Relaxed structures from a DFT study of Cu (Fm-3m); in biaxial tension in (110)

They can include metastable forms, forms that only their symmetry keeps from distorting, and reference structures, such as a clean host or a free molecule. Many lattices were held, and may come from another functional.

The crystal (Cu), relaxed in r2SCAN with its biaxial tensile strain held at 0.8% and its other strains free:
{"group": "Immm", "cell": {"a": 2.511, "b": 2.547, "c": 3.602}, "sites": [["Cu", "2a", 0, 0, 0]]}

The crystal (Cu), relaxed in r2SCAN with its biaxial tensile strain held at 2% and its other strains free:
{"group": "Immm", "cell": {"a": 2.489, "b": 2.577, "c": 3.645}, "sites": [["Cu", "2a", 0, 0, 0]]}

The crystal (Cu), relaxed in r2SCAN with its biaxial tensile strain held at 4% and its other strains free:
{"group": "Immm", "cell": {"a": 2.46, "b": 2.628, "c": 3.716}, "sites": [["Cu", "2a", 0, 0, 0]]}

The crystal (Cu), relaxed in r2SCAN with its biaxial tensile strain held at 6% and its other strains free:
{"group": "Immm", "cell": {"a": 2.437, "b": 2.678, "c": 3.788}, "sites": [["Cu", "2a", 0, 0, 0]]}

The crystal (Cu), relaxed in r2SCAN with its biaxial tensile strain held at 8% and its other strains free:
{"group": "Immm", "cell": {"a": 2.418, "b": 2.729, "c": 3.859}, "sites": [["Cu", "2a", 0, 0, 0]]}

The crystal (Cu), relaxed in r2SCAN with its biaxial tensile strain held at 10% and its other strains free:
{"group": "Immm", "cell": {"a": 2.402, "b": 2.779, "c": 3.931}, "sites": [["Cu", "2a", 0, 0, 0]]}

The crystal (Cu), relaxed in r2SCAN with its biaxial tensile strain held at 12% and its other strains free:
{"group": "Immm", "cell": {"a": 2.39, "b": 2.83, "c": 4.002}, "sites": [["Cu", "2a", 0, 0, 0]]}

The crystal (Cu), relaxed in r2SCAN with its biaxial tensile strain held at 14% and its other strains free:
{"group": "Immm", "cell": {"a": 2.378, "b": 2.88, "c": 4.074}, "sites": [["Cu", "2a", 0, 0, 0]]}

The crystal (Cu), relaxed in r2SCAN with its biaxial tensile strain held at 16% and its other strains free:
{"group": "Immm", "cell": {"a": 2.37, "b": 2.931, "c": 4.145}, "sites": [["Cu", "2a", 0, 0, 0]]}

The crystal (Cu), relaxed in r2SCAN with its biaxial tensile strain held at 18% and its other strains free:
{"group": "Immm", "cell": {"a": 2.364, "b": 2.982, "c": 4.217}, "sites": [["Cu", "2a", 0, 0, 0]]}

The crystal (Cu), relaxed in r2SCAN with its biaxial tensile strain held at 24% and its other strains free:
{"group": "Immm", "cell": {"a": 2.348, "b": 3.133, "c": 4.431}, "sites": [["Cu", "2a", 0, 0, 0]]}

The crystal (Cu), relaxed in r2SCAN with its biaxial tensile strain held at 26% and its other strains free:
{"group": "Immm", "cell": {"a": 2.345, "b": 3.184, "c": 4.502}, "sites": [["Cu", "2a", 0, 0, 0]]}

The crystal (Cu), relaxed in r2SCAN with its biaxial tensile strain held at 22% and its other strains free:
{"group": "Immm", "cell": {"a": 2.352, "b": 3.083, "c": 4.359}, "sites": [["Cu", "2a", 0, 0, 0]]}

The crystal (Cu), relaxed in r2SCAN with its biaxial tensile strain held at 20% and its other strains free:
{"group": "Immm", "cell": {"a": 2.357, "b": 3.032, "c": 4.288}, "sites": [["Cu", "2a", 0, 0, 0]]}

The crystal (Cu), relaxed in PBEsol with its biaxial tensile strain held at 0.8% and its other strains free:
{"group": "Immm", "cell": {"a": 2.503, "b": 2.54, "c": 3.592}, "sites": [["Cu", "2a", 0, 0, 0]]}

The crystal (Cu), relaxed in PBEsol with its biaxial tensile strain held at 2% and its other strains free:
{"group": "Immm", "cell": {"a": 2.482, "b": 2.57, "c": 3.634}, "sites": [["Cu", "2a", 0, 0, 0]]}

The crystal (Cu), relaxed in PBEsol with its biaxial tensile strain held at 4% and its other strains free:
{"group": "Immm", "cell": {"a": 2.452, "b": 2.62, "c": 3.706}, "sites": [["Cu", "2a", 0, 0, 0]]}

The crystal (Cu), relaxed in PBEsol with its biaxial tensile strain held at 6% and its other strains free:
{"group": "Immm", "cell": {"a": 2.429, "b": 2.671, "c": 3.777}, "sites": [["Cu", "2a", 0, 0, 0]]}

The crystal (Cu), relaxed in PBEsol with its biaxial tensile strain held at 8% and its other strains free:
{"group": "Immm", "cell": {"a": 2.411, "b": 2.721, "c": 3.848}, "sites": [["Cu", "2a", 0, 0, 0]]}

The crystal (Cu), relaxed in PBEsol with its biaxial tensile strain held at 10% and its other strains free:
{"group": "Immm", "cell": {"a": 2.396, "b": 2.772, "c": 3.919}, "sites": [["Cu", "2a", 0, 0, 0]]}

The crystal (Cu), relaxed in PBEsol with its biaxial tensile strain held at 12% and its other strains free:
{"group": "Immm", "cell": {"a": 2.384, "b": 2.822, "c": 3.991}, "sites": [["Cu", "2a", 0, 0, 0]]}

The crystal (Cu), relaxed in PBEsol with its biaxial tensile strain held at 14% and its other strains free:
{"group": "Immm", "cell": {"a": 2.374, "b": 2.872, "c": 4.062}, "sites": [["Cu", "2a", 0, 0, 0]]}

The crystal (Cu), relaxed in PBEsol with its biaxial tensile strain held at 16% and its other strains free:
{"group": "Immm", "cell": {"a": 2.366, "b": 2.923, "c": 4.133}, "sites": [["Cu", "2a", 0, 0, 0]]}

The crystal (Cu), relaxed in PBEsol with its biaxial tensile strain held at 18% and its other strains free:
{"group": "Immm", "cell": {"a": 2.359, "b": 2.973, "c": 4.205}, "sites": [["Cu", "2a", 0, 0, 0]]}

The crystal (Cu), relaxed in PBEsol with its biaxial tensile strain held at 24% and its other strains free:
{"group": "Immm", "cell": {"a": 2.344, "b": 3.124, "c": 4.418}, "sites": [["Cu", "2a", 0, 0, 0]]}

The crystal (Cu), relaxed in PBEsol with its biaxial tensile strain held at 26% and its other strains free:
{"group": "Immm", "cell": {"a": 2.341, "b": 3.175, "c": 4.49}, "sites": [["Cu", "2a", 0, 0, 0]]}

The crystal (Cu), relaxed in PBEsol with its biaxial tensile strain held at 22% and its other strains free:
{"group": "Immm", "cell": {"a": 2.348, "b": 3.074, "c": 4.347}, "sites": [["Cu", "2a", 0, 0, 0]]}

The crystal (Cu), relaxed in PBEsol with its biaxial tensile strain held at 20% and its other strains free:
{"group": "Immm", "cell": {"a": 2.353, "b": 3.023, "c": 4.276}, "sites": [["Cu", "2a", 0, 0, 0]]}

The crystal (Cu), relaxed in RPBE with its biaxial tensile strain held at 0.8% and its other strains free:
{"group": "Immm", "cell": {"a": 2.581, "b": 2.618, "c": 3.702}, "sites": [["Cu", "2a", 0, 0, 0]]}

The crystal (Cu), relaxed in RPBE with its biaxial tensile strain held at 2% and its other strains free:
{"group": "Immm", "cell": {"a": 2.56, "b": 2.649, "c": 3.746}, "sites": [["Cu", "2a", 0, 0, 0]]}

The crystal (Cu), relaxed in RPBE with its biaxial tensile strain held at 4% and its other strains free:
{"group": "Immm", "cell": {"a": 2.532, "b": 2.701, "c": 3.82}, "sites": [["Cu", "2a", 0, 0, 0]]}

The crystal (Cu), relaxed in RPBE with its biaxial tensile strain held at 6% and its other strains free:
{"group": "Immm", "cell": {"a": 2.508, "b": 2.753, "c": 3.893}, "sites": [["Cu", "2a", 0, 0, 0]]}

The crystal (Cu), relaxed in RPBE with its biaxial tensile strain held at 8% and its other strains free:
{"group": "Immm", "cell": {"a": 2.492, "b": 2.805, "c": 3.967}, "sites": [["Cu", "2a", 0, 0, 0]]}

The crystal (Cu), relaxed in RPBE with its biaxial tensile strain held at 10% and its other strains free:
{"group": "Immm", "cell": {"a": 2.476, "b": 2.857, "c": 4.04}, "sites": [["Cu", "2a", 0, 0, 0]]}

The crystal (Cu), relaxed in RPBE with its biaxial tensile strain held at 12% and its other strains free:
{"group": "Immm", "cell": {"a": 2.464, "b": 2.909, "c": 4.114}, "sites": [["Cu", "2a", 0, 0, 0]]}

The crystal (Cu), relaxed in RPBE with its biaxial tensile strain held at 14% and its other strains free:
{"group": "Immm", "cell": {"a": 2.455, "b": 2.961, "c": 4.187}, "sites": [["Cu", "2a", 0, 0, 0]]}

The crystal (Cu), relaxed in RPBE with its biaxial tensile strain held at 16% and its other strains free:
{"group": "Immm", "cell": {"a": 2.448, "b": 3.013, "c": 4.261}, "sites": [["Cu", "2a", 0, 0, 0]]}

The crystal (Cu), relaxed in RPBE with its biaxial tensile strain held at 18% and its other strains free:
{"group": "Immm", "cell": {"a": 2.442, "b": 3.065, "c": 4.334}, "sites": [["Cu", "2a", 0, 0, 0]]}

The crystal (Cu), relaxed in RPBE with its biaxial tensile strain held at 22% and its other strains free:
{"group": "Immm", "cell": {"a": 2.433, "b": 3.169, "c": 4.481}, "sites": [["Cu", "2a", 0, 0, 0]]}

The crystal (Cu), relaxed in RPBE with its biaxial tensile strain held at 24% and its other strains free:
{"group": "Immm", "cell": {"a": 2.429, "b": 3.22, "c": 4.554}, "sites": [["Cu", "2a", 0, 0, 0]]}

The crystal (Cu), relaxed in RPBE with its biaxial tensile strain held at 26% and its other strains free:
{"group": "Immm", "cell": {"a": 2.426, "b": 3.272, "c": 4.628}, "sites": [["Cu", "2a", 0, 0, 0]]}

The crystal (Cu), relaxed in RPBE with its biaxial tensile strain held at 20% and its other strains free:
{"group": "Immm", "cell": {"a": 2.437, "b": 3.117, "c": 4.408}, "sites": [["Cu", "2a", 0, 0, 0]]}
